Relaxed point defects in YC2 (I4/mmm)

Each is one defect in a periodic cell, named by the atoms that it adds and removes. Nearby atoms may have rearranged, and its site needn't be the most stable one. Unless it was free, the lattice is the bulk crystal's, which may come from another functional.

One interstitial H atom (C32HY16), relaxed in r2SCAN with the lattice free:
49
Lattice="-7.3028 0 6.1437 0.0448 -7.3538 6.197 0.0449 7.3538 6.197" pbc="T T T"
Y -1.753 -1.782 3.084
Y -1.753 1.778 3.084
C -3.641 -0.002 3.736
C -1.802 -1.85 5.544
C -1.802 1.845 5.544
Y 0.043 -0.002 6.139
Y -3.622 -3.686 6.178
Y -3.64 -0.002 6.186
Y -3.622 3.681 6.178
C -1.791 -5.512 6.83
C -5.452 -1.861 6.822
C -1.787 -1.849 6.834
C -1.787 1.844 6.834
C -5.452 1.856 6.822
C -1.791 5.507 6.83
H -6.258 -0.002 7.984
C -3.6 -3.692 8.638
C -7.264 -0.002 8.559
C -3.616 -0.002 8.641
C 0.051 -0.002 8.604
C -3.6 3.687 8.638
Y -5.43 -5.517 9.275
Y -1.774 -1.852 9.292
Y -5.445 -1.833 9.304
Y -5.445 1.828 9.304
Y -1.774 1.847 9.292
Y -5.43 5.513 9.275
C -7.26 -3.681 9.907
C -3.586 -3.694 9.927
C -7.251 -0.002 9.913
C -3.596 -0.002 9.936
C 0.066 -0.002 9.897
C -7.26 3.677 9.907
C -3.586 3.689 9.927
C -5.431 -5.515 11.726
C -5.414 -1.861 11.738
C -1.753 -1.845 11.732
C -1.753 1.841 11.732
C -5.414 1.856 11.738
C -5.431 5.511 11.726
Y 0.051 -0.002 12.304
Y -7.252 -3.688 12.359
Y -3.579 -0.002 12.385
Y -7.252 3.683 12.359
C -5.412 -1.846 13.028
C -5.412 1.841 13.028
C -7.239 -3.678 14.812
C -3.563 -0.002 14.836
C -7.239 3.674 14.812
